Relaxed structures: Y2PTe

In Y2PTe, one Y atom in 16 was replaced by Sc, Dy or Ta. All runs used one cell of 32 atoms, in which the atoms and the lattice relaxed.

Y2PTe (P63/mmc), relaxed in PBEsol:
{"group": "P6_3/mmc", "cell": {"a": 4.052, "c": 14.037}, "sites": [["P", "2a", 0, 0, 0], ["Te", "2c", "1/3", "2/3", 0.25], ["Y", "4f", "1/3", "2/3", 0.6054]]}

Sc substituting for Y in Y2PTe (P63/mmc), 1 in 16, relaxed in PBEsol:
{"group": "P3m1", "cell": {"a": 8.081, "c": 13.986}, "sites": [["P", "1b", "1/3", "2/3", 0.5003], ["P", "1b", "1/3", "2/3", 0.9991], ["P", "3d", 0.3267, 0.1633, 0.5034], ["P", "3d", 0.3339, 0.1669, 0.9994], ["Sc", "1a", 0, 0, 0.6015], ["Te", "1a", 0, 0, 0.2501], ["Te", "1c", "2/3", "1/3", 0.7497], ["Te", "3d", 0.163, 0.3259, 0.7469], ["Te", "3d", 0.5005, 0.001, 0.251], ["Y", "1a", 0, 0, 0.8942], ["Y", "1c", "2/3", "1/3", 0.1055], ["Y", "1c", "2/3", "1/3", 0.398], ["Y", "3d", 0.0007, 0.5003, 0.6062], ["Y", "3d", 0.0008, 0.5004, 0.8927], ["Y", "3d", 0.1661, 0.3321, 0.3956], ["Y", "3d", 0.1669, 0.3338, 0.1054]]}

Dy substituting for Y in Y2PTe (P63/mmc), 1 in 16, spin-polarized, relaxed in PBEsol:
{"group": "P3m1", "cell": {"a": 8.109, "c": 14.044}, "sites": [["Dy", "1a", 0, 0, 0.607], ["P", "1b", "1/3", "2/3", 0.0003], ["P", "1b", "1/3", "2/3", 0.5], ["P", "3d", 0.3333, 0.1667, 0.9999], ["P", "3d", 0.3335, 0.1667, 0.4997], ["Te", "1a", 0, 0, 0.2499], ["Te", "1c", "2/3", "1/3", 0.7502], ["Te", "3d", 0.1671, 0.3343, 0.7505], ["Te", "3d", 0.5, 0, 0.2497], ["Y", "1a", 0, 0, 0.8945], ["Y", "1c", "2/3", "1/3", 0.1053], ["Y", "1c", "2/3", "1/3", 0.3944], ["Y", "3d", 0.0004, 0.5002, 0.8946], ["Y", "3d", 0.1665, 0.333, 0.1054], ["Y", "3d", 0.167, 0.3339, 0.3945], ["Y", "3d", 0.5002, 0.0004, 0.6052]]}

Ta substituting for Y in Y2PTe (P63/mmc), 1 in 16, relaxed in PBEsol:
{"group": "P3m1", "cell": {"a": 8.046, "c": 13.944}, "sites": [["P", "1b", "1/3", "2/3", 0.4994], ["P", "1b", "1/3", "2/3", 0.9966], ["P", "3d", 0.3226, 0.1613, 0.5065], ["P", "3d", 0.3348, 0.1674, 0.9996], ["Ta", "1a", 0, 0, 0.5904], ["Te", "1a", 0, 0, 0.2496], ["Te", "1c", "2/3", "1/3", 0.7483], ["Te", "3d", 0.1583, 0.3165, 0.7435], ["Te", "3d", 0.5005, 0.001, 0.2527], ["Y", "1a", 0, 0, 0.8952], ["Y", "1c", "2/3", "1/3", 0.107], ["Y", "1c", "2/3", "1/3", 0.4033], ["Y", "3d", 0.0026, 0.5013, 0.6064], ["Y", "3d", 0.1631, 0.3263, 0.3981], ["Y", "3d", 0.1679, 0.3357, 0.1056], ["Y", "3d", 0.5003, 0.0006, 0.891]]}
